Relaxed structures from a DFT study of interstitial Ni in HfO2 (P21/c)

They can include metastable forms, forms that only their symmetry keeps from distorting, and reference structures, such as a clean host or a free molecule. Many lattices were held, and may come from another functional. Learned potentials proposed many of the starting structures, and made any amorphous part.

A supercell with the defect (48 Hf, 1 Ni and 96 O atoms), relaxed in r2SCAN:
145
Lattice="-4.2489 10.3633 -5.2169 4.2489 10.3633 5.2169 11.0918 -5.1816 -5.2374" pbc="T T T"
Hf 7.733 5.403 -8.933
O 6.159 6.511 -7.951
O 6.664 3.84 -7.734
O 6.688 9.015 -7.743
O 8.478 0.863 -7.04
O 3.367 5.991 -7.042
O 8.469 6.035 -7.026
O 8.474 11.233 -7.03
Hf 5.104 4.948 -6.756
Hf 5.174 10.143 -6.776
Hf 2.183 7.451 -6.35
Hf 7.307 2.37 -6.326
Hf 7.307 7.542 -6.314
O 3.982 8.541 -6.105
O 9.019 -1.725 -6.047
O 3.918 3.451 -6.038
O 9.024 3.456 -6.042
O 9.026 8.633 -6.043
O -1.183 8.65 -6.025
Ni 2.603 10.022 -6.034
O 10.836 -3.923 -5.35
O 5.74 1.252 -5.35
O 10.849 1.265 -5.36
O 0.611 6.43 -5.339
O 5.735 6.422 -5.337
O 10.839 6.434 -5.33
O 5.741 11.62 -5.339
O 10.862 11.625 -5.349
O 0.474 11.689 -5.281
O 6.231 3.914 -5.116
O 1.159 9.125 -5.135
O 6.231 9.103 -5.116
O 8.058 1.707 -4.439
O 2.933 6.893 -4.438
O 8.043 6.896 -4.417
O -2.221 12.122 -4.383
O 8.054 12.084 -4.425
O 2.866 12.211 -4.314
Hf 9.764 -2.379 -4.152
Hf 9.771 2.806 -4.154
Hf 9.777 13.164 -4.154
Hf 4.653 2.81 -4.139
Hf -0.461 8 -4.144
Hf 4.658 7.974 -4.134
Hf 9.765 7.983 -4.143
Hf -0.476 13.182 -4.11
Hf 4.645 13.181 -4.133
Hf 6.871 0.215 -3.746
Hf 11.996 0.224 -3.73
Hf 1.751 5.394 -3.697
Hf 6.866 5.386 -3.7
Hf 11.98 5.398 -3.708
Hf 1.752 10.621 -3.667
Hf 6.869 10.583 -3.707
Hf 11.989 10.579 -3.718
Hf 6.876 15.739 -3.727
O 8.597 -0.862 -3.429
O 3.468 4.308 -3.42
O 8.584 4.3 -3.427
O -1.633 9.507 -3.42
O 3.476 9.487 -3.42
O 8.589 9.493 -3.433
O 3.489 14.714 -3.424
O 8.603 14.667 -3.442
O 5.315 1.326 -2.752
O 10.43 1.328 -2.746
O 0.183 6.522 -2.732
O 5.295 6.515 -2.733
O 10.408 6.513 -2.73
O 0.165 11.72 -2.678
O 5.295 11.691 -2.731
O 10.416 11.693 -2.741
O 5.301 16.839 -2.74
O 5.783 -1.406 -2.561
O 0.675 3.85 -2.501
O 5.772 3.834 -2.495
O 10.899 3.841 -2.517
O 0.673 9.036 -2.51
O 5.793 9.024 -2.51
O 10.906 9.026 -2.521
O 0.677 14.223 -2.49
O 5.79 14.195 -2.513
O 2.507 0.895 -1.809
O 7.715 0.961 -1.843
O 7.605 6.045 -1.809
O 12.723 6.043 -1.813
O 2.501 6.066 -1.819
O 2.5 11.23 -1.777
O 7.614 11.23 -1.815
O 2.499 16.417 -1.794
Hf 4.243 -0.183 -1.541
Hf -0.893 4.967 -1.524
Hf 4.214 4.965 -1.522
Hf 9.319 4.95 -1.532
Hf 4.224 10.148 -1.527
Hf 9.335 10.144 -1.546
Hf -0.892 10.151 -1.518
Hf -0.895 15.336 -1.516
Hf 4.209 15.316 -1.532
Hf 1.323 2.383 -1.083
Hf 11.558 2.381 -1.1
Hf 1.325 7.566 -1.099
Hf 6.433 7.558 -1.096
Hf 11.546 7.552 -1.107
Hf 1.313 12.742 -1.075
Hf 6.439 12.735 -1.095
Hf 1.337 17.934 -1.09
Hf 6.389 2.356 -1.038
O 3.012 3.498 -0.791
O 8.14 3.461 -0.8
O 13.279 3.457 -0.829
O 3.046 8.645 -0.813
O 8.159 8.638 -0.824
O 3.042 13.814 -0.813
O 4.862 6.448 -0.121
O 9.976 6.433 -0.128
O 4.87 11.622 -0.115
O 0.231 3.937 0.108
O 5.339 3.947 0.112
O 10.474 3.922 0.09
O 0.246 9.11 0.11
O 5.361 9.112 0.103
O 10.477 9.11 0.079
O 0.242 14.29 0.116
O 5.36 14.286 0.103
O 0.252 19.476 0.109
O 2.069 6.915 0.799
O 7.168 6.914 0.803
O 12.288 6.904 0.797
O 2.061 12.093 0.82
O 7.187 12.085 0.796
O 2.074 17.284 0.818
Hf 3.792 7.995 1.081
Hf 8.896 7.977 1.063
Hf 3.79 13.166 1.084
Hf 5.997 5.403 1.52
Hf 6.012 10.583 1.52
O 2.611 4.346 1.811
O 2.614 9.498 1.8
O 7.73 9.501 1.79
O 2.617 14.682 1.793
O 4.436 6.528 2.497
O 4.433 11.7 2.496
O 4.934 9.037 2.717
Hf 3.36 10.151 3.692

A supercell with the defect (48 Hf, 1 Ni and 96 O atoms, charge +2), relaxed in r2SCAN:
145
Lattice="-4.2489 10.3633 -5.2169 4.2489 10.3633 5.2169 11.0918 -5.1816 -5.2374" pbc="T T T"
Hf 7.744 5.399 -8.938
O 6.178 6.52 -7.966
O 6.665 3.853 -7.746
O 6.661 9.037 -7.748
O 8.481 0.866 -7.048
O 3.369 6.045 -7.031
O 8.489 6.06 -7.039
O 8.477 11.236 -7.047
Hf 5.098 4.972 -6.767
Hf 5.086 10.152 -6.762
Hf 7.288 2.371 -6.332
Hf 2.192 7.55 -6.314
Hf 7.304 7.565 -6.336
O 9.012 -1.721 -6.033
O 9.009 3.45 -6.048
O 3.93 3.471 -6.027
O -1.208 8.639 -6.024
O 3.913 8.641 -6.044
O 9.027 8.647 -6.045
O 10.844 -3.923 -5.369
O 10.847 1.248 -5.352
O 5.74 6.44 -5.358
O 5.744 11.627 -5.355
O 10.851 11.616 -5.354
O 5.723 1.255 -5.34
O 0.621 6.439 -5.325
O 10.823 6.448 -5.3
O 0.614 11.606 -5.313
O 6.235 9.116 -5.152
O 6.233 3.927 -5.122
O 1.112 9.105 -5.092
O 8.071 12.108 -4.454
O 8.026 1.712 -4.433
O 2.945 6.903 -4.429
O 8.028 6.92 -4.415
O -2.176 12.088 -4.417
O 2.919 12.067 -4.355
Hf 4.677 7.965 -4.179
Hf 9.788 13.187 -4.167
Hf 9.764 -2.369 -4.147
Hf 4.668 2.811 -4.129
Hf 9.722 2.784 -4.146
Hf -0.469 7.98 -4.131
Hf 9.736 8.008 -4.144
Hf -0.459 13.168 -4.135
Hf 4.65 13.164 -4.137
Hf 6.921 10.592 -3.769
Hf 6.859 0.21 -3.694
Hf 11.985 0.214 -3.72
Hf 1.769 5.414 -3.699
Hf 6.871 5.389 -3.714
Hf 1.757 10.531 -3.691
Hf 11.978 10.579 -3.709
Hf 6.871 15.757 -3.699
Hf 11.751 5.392 -3.597
O 8.62 9.537 -3.453
O 8.587 -0.864 -3.429
O 3.475 4.315 -3.413
O 8.6 4.322 -3.417
O -1.622 9.503 -3.41
O 3.518 9.486 -3.41
O 3.48 14.673 -3.415
O 8.596 14.673 -3.443
O 5.337 11.683 -2.766
O 5.292 1.329 -2.715
O 10.422 1.346 -2.744
O 0.184 6.511 -2.715
O 5.303 6.508 -2.736
O 10.319 6.556 -2.675
O 0.243 11.7 -2.687
O 10.413 11.71 -2.743
O 5.296 16.872 -2.713
O 5.886 8.989 -2.568
O 5.777 -1.338 -2.495
O 5.792 3.834 -2.501
O 0.681 3.853 -2.509
O 10.868 3.862 -2.477
O 0.682 9.026 -2.473
O 10.903 9.037 -2.509
O 0.669 14.218 -2.5
O 5.784 14.199 -2.5
O 2.487 0.861 -1.814
O 7.61 0.872 -1.801
O 7.585 6.008 -1.792
O 2.522 6.103 -1.808
O 12.687 6.059 -1.833
O 7.606 11.223 -1.827
O 2.497 16.407 -1.8
O 2.542 11.165 -1.677
Hf 4.453 10.154 -1.646
Hf 4.212 -0.217 -1.524
Hf -0.904 4.949 -1.525
Hf 4.227 4.966 -1.536
Hf 9.285 4.954 -1.475
Hf -0.912 10.141 -1.508
Hf 9.335 10.156 -1.53
Hf -0.907 15.341 -1.527
Hf 4.221 15.331 -1.524
Hf 1.334 2.384 -1.093
Hf 6.417 2.358 -1.077
Hf 11.555 2.381 -1.107
Hf 1.279 7.532 -1.086
Hf 6.47 7.537 -1.1
Hf 11.529 7.58 -1.065
Hf 1.272 12.797 -1.09
Hf 6.484 12.761 -1.098
Hf 1.324 17.922 -1.089
O 13.286 3.478 -0.888
O 8.134 3.438 -0.79
O 3.047 3.465 -0.809
O 8.178 8.625 -0.829
O 3.013 8.751 -0.786
O 3.032 13.8 -0.807
O 4.923 11.626 -0.152
O 9.97 6.43 -0.092
O 4.856 6.457 -0.117
Ni 2.557 10.364 -0.001
O 0.244 3.924 0.101
O 5.355 3.929 0.109
O 10.461 3.919 0.111
O 0.191 9.101 0.145
O 5.383 9.097 0.056
O 10.466 9.106 0.114
O 0.258 14.27 0.111
O 5.359 14.297 0.107
O 0.251 19.484 0.089
O 2.083 6.925 0.799
O 7.179 6.899 0.801
O 12.293 6.905 0.8
O 2.099 11.979 0.782
O 7.197 12.095 0.804
O 2.066 17.262 0.803
Hf 3.841 7.93 1.083
Hf 8.902 7.981 1.091
Hf 3.835 13.195 1.078
Hf 6.021 5.386 1.52
Hf 6.025 10.585 1.501
O 2.57 9.56 1.674
O 2.617 4.32 1.794
O 7.716 9.486 1.795
O 2.592 14.624 1.8
O 4.444 6.508 2.493
O 4.431 11.7 2.466
O 4.871 9.027 2.68
Hf 3.356 10.195 3.685
